Relaxed structures: P213 ZrOS(110) on Fd-3m Si(100)

2 cells of ZrOS(110) on 6 of Si(100), with [1-10] along [011]; the film is strained by +0.9% and −4.9% in the plane and +2.1% along its normal. The learned potential PET-MAD placed the film on the substrate, for up to three pairs of terminations. DFT then relaxed up to 6 Å on each side of the interface, with the rest of the substrate held and the rest of the film rigid, and the same atoms of each slab alone.

The interface (12 H, 40 O, 40 S, 102 Si and 40 Zr atoms), relaxed in r2SCAN+rVV10:
234
Lattice="7.6806 0 0 0 11.5209 0 0 0 57.6" pbc="T T F"
H 1.923 1.66 6.623
H 5.763 1.66 6.623
H 1.923 5.5 6.623
H 5.763 5.5 6.623
H 1.923 9.34 6.623
H 5.763 9.34 6.623
H 1.915 3.691 7.773
H 5.755 3.691 7.773
H 1.915 7.531 7.773
H 5.755 7.531 7.773
H 1.915 11.371 7.773
H 5.755 11.371 7.773
Si 1.92 2.223 7.997
Si 5.76 2.223 7.997
Si 1.92 6.063 7.997
Si 5.76 6.063 7.997
Si 1.92 9.904 7.997
Si 5.76 9.904 7.997
Si 3.839 1.896 9.288
Si 7.679 1.896 9.288
Si 3.839 5.736 9.288
Si 7.679 5.736 9.288
Si 3.839 9.576 9.288
Si 7.679 9.576 9.288
Si 0 3.818 10.644
Si 3.841 3.818 10.644
Si 0 7.658 10.644
Si 3.841 7.658 10.644
Si 0 11.498 10.644
Si 3.841 11.498 10.644
Si 1.92 0.002 12.001
Si 5.76 0.002 12.001
Si 1.92 3.842 12.001
Si 5.76 3.842 12.001
Si 1.92 7.683 12.001
Si 5.76 7.683 12.001
Si 1.92 1.92 13.355
Si 5.76 1.92 13.355
Si 1.92 5.76 13.355
Si 5.76 5.76 13.355
Si 1.92 9.601 13.355
Si 5.76 9.601 13.355
Si 0 1.92 14.713
Si 3.84 1.92 14.713
Si 0 5.76 14.713
Si 3.84 5.76 14.713
Si 0 9.601 14.713
Si 3.84 9.601 14.713
Si 0 0 16.071
Si 3.84 0 16.071
Si 0 3.84 16.071
Si 3.84 3.84 16.071
Si 0 7.681 16.071
Si 3.84 7.681 16.071
Si 1.92 0 17.428
Si 5.76 0 17.428
Si 1.92 3.84 17.428
Si 5.76 3.84 17.428
Si 1.92 7.681 17.428
Si 5.76 7.681 17.428
Si 1.92 1.92 18.786
Si 5.76 1.92 18.786
Si 1.92 5.76 18.786
Si 5.76 5.76 18.786
Si 1.92 9.601 18.786
Si 5.76 9.601 18.786
Si 0 1.92 20.144
Si 3.84 1.92 20.144
Si 0 5.76 20.144
Si 3.84 5.76 20.144
Si 0 9.601 20.144
Si 3.84 9.601 20.144
Si 0 0 21.502
Si 3.84 0 21.502
Si 0 3.84 21.502
Si 3.84 3.84 21.502
Si 0 7.681 21.502
Si 3.84 7.681 21.502
Si 1.92 0 22.859
Si 5.76 0 22.859
Si 1.92 3.84 22.859
Si 5.76 3.84 22.859
Si 1.92 7.681 22.859
Si 5.76 7.681 22.859
Si 1.92 1.92 24.217
Si 5.76 1.92 24.217
Si 1.92 5.76 24.217
Si 5.76 5.76 24.217
Si 1.92 9.601 24.217
Si 5.76 9.601 24.217
Si 7.669 5.779 25.49
Si 3.848 1.872 25.585
Si 7.665 1.977 25.6
Si 3.852 5.775 25.606
Si 7.651 9.546 25.599
Si 3.876 9.623 25.603
Si 7.665 0 26.887
Si 3.773 3.797 26.896
Si 7.625 3.981 26.918
Si 7.631 7.563 26.947
Si 3.904 7.721 26.978
Si 3.923 11.514 27.042
Si 1.917 7.615 28.205
Si 1.907 11.458 28.221
Si 1.865 3.949 28.27
Si 5.663 3.918 28.272
Si 5.865 0.006 28.478
Si 5.774 7.564 28.477
Si 1.35 1.915 29.302
Si 6.69 2.102 29.318
Si 6.716 9.534 29.445
Si 1.403 9.539 29.455
Si 4.751 5.636 29.691
Si 2.356 5.793 29.678
S 3.797 2.538 31.029
S 3.931 8.356 31.033
S 6.933 3.218 31.321
O 4.947 5.437 31.403
Zr 1.5 7.834 31.625
S 6.905 9.228 31.663
O 4.584 11.211 31.762
Zr 1.417 2.012 31.959
O 0.019 6.425 32.3
O 7.671 0.54 32.354
Zr 5.634 1.196 32.382
Zr 5.715 7.09 32.388
O 1.89 3.783 32.888
Zr 3.94 4.166 32.944
O 1.908 9.432 32.94
Zr 3.912 9.932 33.1
S 2.678 6.502 33.703
S 2.603 0.692 33.835
O 4.988 2.604 33.779
Zr 0.597 5.086 33.774
Zr 0.544 10.695 33.785
O 5.032 8.339 33.859
S 5.757 5.49 34.397
S 5.753 11.283 34.523
S 0.028 2.686 35.058
S 0.026 8.392 35.099
Zr 5.207 2.122 35.796
S 3.156 3.621 35.797
O 0.744 5.49 35.793
Zr 5.216 7.872 35.835
S 3.154 9.375 35.842
O 0.726 11.217 35.806
Zr 1.875 1.299 36.411
Zr 1.892 7.078 36.422
O 3.844 0.781 36.589
O 3.844 6.541 36.589
O 5.775 3.658 37.101
O 5.775 9.418 37.101
Zr 0.06 4.181 37.279
Zr 0.06 9.941 37.279
S 6.442 0.738 37.874
O 1.202 2.582 37.894
Zr 4.39 4.988 37.878
S 6.442 6.499 37.874
O 1.202 8.342 37.894
Zr 4.39 10.748 37.878
S 1.91 5.554 38.558
S 1.91 11.314 38.558
S 3.864 2.678 39.246
S 3.864 8.438 39.246
Zr 1.389 2.108 39.927
S 7.019 3.619 39.932
O 4.57 5.467 39.91
Zr 1.389 7.868 39.927
S 7.019 9.379 39.932
O 4.57 11.228 39.91
Zr 5.716 1.3 40.526
Zr 5.716 7.061 40.526
O 0.003 0.781 40.711
O 0.003 6.541 40.711
O 1.935 3.658 41.223
O 1.935 9.418 41.223
Zr 3.901 4.181 41.401
Zr 3.901 9.941 41.401
S 2.601 0.738 41.996
O 5.042 2.582 42.016
Zr 0.55 4.988 42
S 2.601 6.499 41.996
O 5.042 8.342 42.016
Zr 0.55 10.748 42
S 5.75 5.554 42.68
S 5.75 11.314 42.68
S 0.023 2.678 43.368
S 0.023 8.438 43.368
Zr 5.229 2.108 44.049
O 0.73 5.467 44.032
Zr 5.229 7.868 44.049
O 0.73 11.228 44.032
S 3.179 3.619 44.054
S 3.179 9.379 44.054
Zr 1.876 1.3 44.648
Zr 1.876 7.061 44.648
O 3.844 0.781 44.833
O 3.844 6.541 44.833
O 5.775 3.658 45.345
O 5.775 9.418 45.345
Zr 0.06 4.181 45.524
Zr 0.06 9.941 45.524
S 6.449 0.741 46.096
O 1.22 2.579 46.14
Zr 4.416 5.011 46.128
S 6.449 6.501 46.096
O 1.22 8.339 46.14
Zr 4.416 10.772 46.128
S 1.92 5.533 46.844
S 1.92 11.293 46.844
S 3.862 2.678 47.473
S 3.862 8.438 47.473
S 7.035 3.607 48.1
S 7.035 9.367 48.1
Zr 1.438 2.1 48.169
O 4.589 5.463 48.177
Zr 1.438 7.861 48.169
O 4.589 11.224 48.177
O 7.647 0.869 48.896
Zr 5.631 1.346 48.899
O 7.647 6.63 48.896
Zr 5.631 7.106 48.899
Zr 3.916 4.161 49.622
Zr 3.916 9.921 49.622
O 1.902 3.464 49.661
O 1.902 9.225 49.661
Zr 0.484 4.996 49.929
Zr 0.484 10.757 49.929
O 4.939 2.609 50.228
O 4.939 8.37 50.228
S 2.519 0.521 50.437
S 2.519 6.281 50.437
S 5.94 5.424 50.996
S 5.94 11.184 50.996

The strained slab of P213 ZrOS(110) alone (40 O, 40 S and 40 Zr atoms), relaxed in r2SCAN+rVV10:
120
Lattice="7.6806 0 0 0 11.5209 0 0 0 33.6" pbc="T T F"
S 3.604 2.593 6.787
S 3.604 8.354 6.787
S 7.031 3.465 7.314
S 7.031 9.225 7.312
O 4.627 5.545 7.541
O 4.627 11.306 7.541
Zr 1.389 2.195 7.837
Zr 1.388 7.956 7.837
O 7.652 0.658 8.13
Zr 5.64 1.346 8.14
O 7.652 6.419 8.13
Zr 5.64 7.106 8.14
O 1.902 3.807 8.882
Zr 3.922 4.288 8.858
O 1.902 9.568 8.881
Zr 3.922 10.048 8.858
O 4.975 2.648 9.589
Zr 0.443 5.048 9.604
O 4.975 8.409 9.589
Zr 0.443 10.809 9.604
S 2.533 0.79 9.662
S 2.533 6.551 9.662
S 5.693 5.611 10.298
S 5.693 11.372 10.299
S 7.643 2.704 10.921
S 7.643 8.465 10.921
Zr 5.147 2.179 11.627
O 0.66 5.515 11.629
Zr 5.147 7.94 11.626
O 0.66 11.275 11.629
S 3.112 3.672 11.667
S 3.112 9.432 11.667
Zr 1.821 1.349 12.258
Zr 1.821 7.11 12.258
O 3.786 0.835 12.424
O 3.786 6.595 12.424
O 5.718 3.712 12.936
O 5.718 9.472 12.936
Zr 0.003 4.235 13.114
Zr 0.003 9.995 13.114
S 6.384 0.792 13.709
O 1.145 2.636 13.729
Zr 4.333 5.042 13.713
S 6.384 6.553 13.709
O 1.145 8.396 13.729
Zr 4.333 10.803 13.713
S 1.852 5.608 14.393
S 1.852 11.368 14.393
S 3.806 2.732 15.081
S 3.806 8.492 15.081
O 4.513 5.521 15.745
O 4.513 11.282 15.745
Zr 1.332 2.162 15.761
S 6.962 3.673 15.766
Zr 1.332 7.922 15.761
S 6.962 9.433 15.766
Zr 5.659 1.355 16.361
Zr 5.659 7.115 16.361
O 7.627 0.835 16.546
O 7.627 6.595 16.546
O 1.877 3.712 17.058
O 1.877 9.472 17.058
Zr 3.843 4.235 17.236
Zr 3.843 9.995 17.236
S 2.544 0.792 17.831
Zr 0.492 5.042 17.835
S 2.544 6.553 17.831
Zr 0.492 10.803 17.835
O 4.985 2.636 17.851
O 4.985 8.396 17.851
S 5.693 5.608 18.515
S 5.693 11.368 18.515
S 7.647 2.732 19.203
S 7.647 8.492 19.203
Zr 5.172 2.162 19.883
S 3.121 3.673 19.888
O 0.673 5.521 19.867
Zr 5.172 7.922 19.883
S 3.121 9.433 19.888
O 0.673 11.282 19.867
Zr 1.818 1.355 20.483
Zr 1.818 7.115 20.483
O 3.786 0.835 20.668
O 3.786 6.595 20.668
O 5.718 3.712 21.18
O 5.718 9.472 21.18
Zr 0.003 4.235 21.358
Zr 0.003 9.995 21.358
S 6.391 0.795 21.931
S 6.391 6.555 21.931
O 1.163 2.633 21.975
Zr 4.359 5.065 21.963
O 1.163 8.393 21.975
Zr 4.359 10.826 21.963
S 1.863 5.587 22.679
S 1.863 11.347 22.679
S 3.805 2.732 23.308
S 3.805 8.492 23.308
S 6.977 3.661 23.935
S 6.977 9.421 23.935
Zr 1.38 2.154 24.003
O 4.532 5.517 24.012
Zr 1.38 7.915 24.003
O 4.532 11.278 24.012
O 7.59 0.923 24.731
Zr 5.574 1.4 24.733
O 7.59 6.684 24.731
Zr 5.574 7.16 24.733
O 1.845 3.518 25.496
Zr 3.858 4.215 25.457
O 1.845 9.279 25.496
Zr 3.858 9.975 25.457
Zr 0.427 5.05 25.764
Zr 0.427 10.81 25.764
O 4.881 2.663 26.062
O 4.881 8.424 26.062
S 2.461 0.575 26.271
S 2.461 6.335 26.271
S 5.882 5.478 26.831
S 5.882 11.238 26.831
